Relaxed structures from a DFT study of an interstitial O2 molecule in amorphous In-Ga oxide (In:Ga = 2:1)

They can include metastable forms and reference structures, such as a clean host or a free molecule. Learned potentials proposed many of the starting structures, and made any amorphous part.

A periodic cell (Ga24In48O110, charge -2), relaxed in HSE06:
182
Lattice="13.109 0 0 0 13.109 0 0 0 13.109" pbc="T T T"
In 10.432 1.137 0.063
O 5.613 6.615 0.064
In 3.936 10.311 0.14
O 6.322 0.928 0.168
O 1.723 9.964 0.26
In 0.33 11.455 0.386
O 8.86 12.703 0.539
In 4.289 0.934 0.553
O 0.935 5.01 0.64
O 8.768 2.227 0.691
O 4.234 3.068 0.736
O 7.114 4.303 0.805
O 10.852 4.513 0.93
O 3.521 12.187 0.906
Ga 10.636 9.168 0.965
O 0.95 2.098 1.053
O 11.378 7.473 1.111
In 7.053 9.693 1.139
In 12.695 3.756 1.544
In 0.492 7.139 1.524
O 11.971 10.329 1.579
In 9.044 4.006 1.73
In 2.711 4.62 1.699
O 4.856 9.433 1.806
O 9.175 10.04 1.757
In 7.434 0.49 1.9
Ga 5.698 3.761 1.887
In 4.738 7.297 1.881
In 10.317 11.931 1.928
O 2.594 6.813 2.05
O 6.49 11.662 2.071
O 11.236 0.709 2.167
O 0.931 12.323 2.208
O 8.975 6.04 2.272
O 6.78 7.781 2.307
O 4.58 5.105 2.468
Ga 2.741 12.415 2.568
In 0.187 1.133 2.705
O 12.51 5.746 2.71
O 3.688 0.898 2.79
Ga 10.749 6.545 2.758
O 6.27 2.284 2.936
O 0.757 8.61 2.957
O 1.641 3.675 3.184
O 8.785 0.183 3.447
O 12.075 2.925 3.369
Ga 7.633 6.645 3.437
O 10.229 8.222 3.451
O 9.195 3.237 3.575
In 12.651 10.159 3.587
In 5.444 10.765 3.638
O 6.643 5.051 3.757
Ga 9.374 9.822 3.776
O 10.728 11.119 3.831
O 3.345 11.153 3.753
In 10.375 1.625 3.986
In 2.217 7.581 3.998
O 7.638 10.428 4.199
O 4.25 7.185 4.304
O 1.092 1.098 4.522
In 4.888 1.255 4.464
Ga 4.879 5.408 4.516
In 7.478 3.31 4.611
In 12.537 4.682 4.558
O 10.779 5.895 4.603
Ga 2.142 2.749 4.718
O 0.666 11.471 4.851
O 3.772 4.018 5.011
O 5.829 12.562 4.96
O 7.7 7.3 5.125
O 1.044 6.325 5.193
In 7.96 12.394 5.194
O 12.181 9.136 5.327
Ga 2.33 10.79 5.275
O 11.588 0.997 5.577
In 10.405 7.626 5.603
O 2.29 8.96 5.616
O 5.25 9.724 5.58
O 9.427 9.441 5.733
O 6.057 2.39 5.831
Ga 0.082 13.035 5.76
O 8.83 1.641 5.88
O 3.343 1.704 5.867
O 0.93 3.664 5.879
In 7.358 9.299 6.028
O 11.408 3.872 6.218
O 7.921 4.448 6.324
O 5.4 5.884 6.293
O 9.662 12.129 6.308
In 4.51 7.906 6.475
In 0.433 8.198 6.612
In 11.03 10.53 6.577
O 3.064 11.738 6.641
Ga 1.486 5.244 6.679
Ga 7.226 6.21 6.747
Ga 10.123 0.651 6.925
In 4.289 3.379 7.006
O 7.189 11.238 7.028
In 5.134 11.542 7.027
In 9.832 4.687 7.111
In 12.591 2.543 7.18
O 9.187 6.724 7.188
O 12.335 12.003 7.156
O 0.816 0.899 7.269
In 7.496 2.37 7.441
O 6.551 8 7.453
O 11.406 8.218 7.456
O 3.007 4.987 7.649
In 2.872 0.505 7.673
O 0.525 6.432 7.692
O 0.708 9.742 7.95
O 4.942 0.317 8.09
O 3.264 7.799 8.151
O 8.514 0.583 8.329
O 11.173 1.356 8.303
O 5.833 3.197 8.464
O 9.949 10.603 8.478
O 8.895 3.435 8.635
O 0.312 3.824 8.639
O 4.541 10.262 8.592
O 3.074 2.365 8.702
Ga 10.276 7.469 8.708
O 7.03 5.816 8.766
O 10.684 5.52 8.933
In 2.543 10.041 8.869
In 8.084 11.639 8.9
In 12.991 12.893 8.949
Ga 3.031 6.218 9.037
Ga 6.964 7.742 9.271
O 2.062 12.265 9.288
In 12.754 5.689 9.405
O 10.303 9.566 9.396
Ga 1.537 2.826 9.549
In 12.526 9.489 9.57
O 7.414 9.658 9.641
In 9.547 1.778 9.802
Ga 5.99 4.579 9.757
O 8.787 7.412 9.914
In 5.482 1.081 9.977
O 0.483 1.416 10.108
In 8.934 5.176 10.115
O 11.818 7.579 10.059
O 4.393 5.516 10.212
O 1.616 6.056 10.224
O 12.191 11.451 10.238
O 6.399 12.205 10.177
O 1.316 9.341 10.444
O 5.629 7.967 10.543
In 5.511 10.198 10.472
O 7.605 1.335 10.869
O 5.503 3.016 11.015
O 10.56 0.642 11.132
In 8.888 9.254 11.14
O 9.037 11.409 11.069
Ga 2.688 12.5 11.051
O 9.585 3.398 11.245
O 3.644 10.932 11.246
O 7.194 4.911 11.255
Ga 10.803 11.939 11.319
O 1.793 3.405 11.35
O 3.859 0.812 11.462
O 12.375 5.194 11.504
Ga 4.561 6.886 11.699
In 3.799 3.708 11.807
Ga 1.313 5.483 11.979
Ga 1.767 8.7 12.046
O 9.685 5.921 12.083
In 11.445 7.141 12.076
In 7.391 12.495 12.05
In 0.581 1.674 12.168
In 7.406 2.886 12.226
Ga 10.935 4.188 12.213
O 10.75 9.193 12.22
O 1.265 12.803 12.187
O 3.536 8.308 12.297
O 0.592 7.34 12.538
O 6.21 10.667 12.517
O 3.179 5.514 12.573
O 11.891 2.587 12.718
In 7.663 6.363 12.944
O 8.058 8.395 12.853
O 11.509 12.246 13.027
